Relaxed crystal structures

PrFeSi (P4/nmm), relaxed in r2SCAN:
{"group": "P4/nmm", "origin": 2, "cell": {"a": 4.17, "c": 6.924}, "sites": [["Pr", "2c", 0.25, 0.25, 0.3226], ["Fe", "2a", 0.75, 0.25, 0], ["Si", "2c", 0.25, 0.25, 0.8214]]}
